Relaxed point defects in Mg2C (Fm-3m)

Each is one defect in a periodic cell, named by the atoms that it adds and removes. Nearby atoms may have rearranged, and its site needn't be the most stable one. Unless it was free, the lattice is the bulk crystal's, which may come from another functional.

B in place of one Mg atom (BC20Mg39, charge +1), loosely relaxed in r2SCAN:
60
Lattice="-2.7109 5.4218 8.1327 8.1327 5.4218 2.7109 -8.1327 5.4218 -2.7109" pbc="T T T"
B -6.78 6.797 -0.418
C -5.744 5.751 -0.068
C -2.704 2.738 -0.004
C -2.756 8.111 -0.029
Mg 1.441 3.925 1.232
Mg -1.373 4.088 1.234
Mg -4.065 6.835 1.266
Mg 1.35 6.788 1.291
Mg -1.37 9.418 1.273
Mg -4.031 9.507 1.323
Mg 1.296 9.658 1.268
Mg -4.034 3.99 1.399
Mg -1.337 6.75 1.505
Mg 4.059 6.8 1.497
Mg -6.777 6.77 1.758
C 0.309 2.419 2.623
C -2.712 5.362 2.661
C 2.738 5.401 2.681
C -5.389 8.146 2.733
C 0.002 8.144 2.705
C -2.693 10.832 2.691
Mg 1.457 4.061 4.017
Mg 6.983 6.67 3.967
Mg -4.031 6.783 3.979
Mg 1.417 6.76 3.952
Mg -1.429 9.449 3.98
Mg -9.51 9.518 3.997
Mg -6.8 9.538 4.005
Mg 1.246 9.473 4.04
Mg -1.374 12.116 4.03
Mg -1.374 4.106 4.057
Mg 4.167 6.763 4.146
Mg -4.109 9.497 4.052
Mg -4.09 12.213 4.131
Mg -1.288 6.804 4.354
C 0.058 5.338 5.33
C 2.717 8.168 5.349
C -2.684 13.548 5.343
C -2.735 8.145 5.404
C -0.034 10.849 5.426
C -5.471 10.862 5.4
Mg 1.298 6.852 6.639
Mg -7 12.3 6.636
Mg -4.05 6.691 6.654
Mg -4.007 9.428 6.73
Mg -6.711 9.485 6.666
Mg -1.299 9.466 6.671
Mg 1.389 9.568 6.722
Mg -1.405 12.198 6.726
Mg 4.074 9.496 6.752
Mg -4.21 12.111 6.882
Mg 1.377 12.263 7.016
Mg -1.41 6.816 7.354
C 0.101 8.258 7.987
C -2.715 10.807 8.13
C 2.729 10.844 8.098
C -0.002 13.613 8.165
Mg 4.058 9.403 9.426
Mg 1.388 9.54 9.425
C 5.307 10.711 10.722
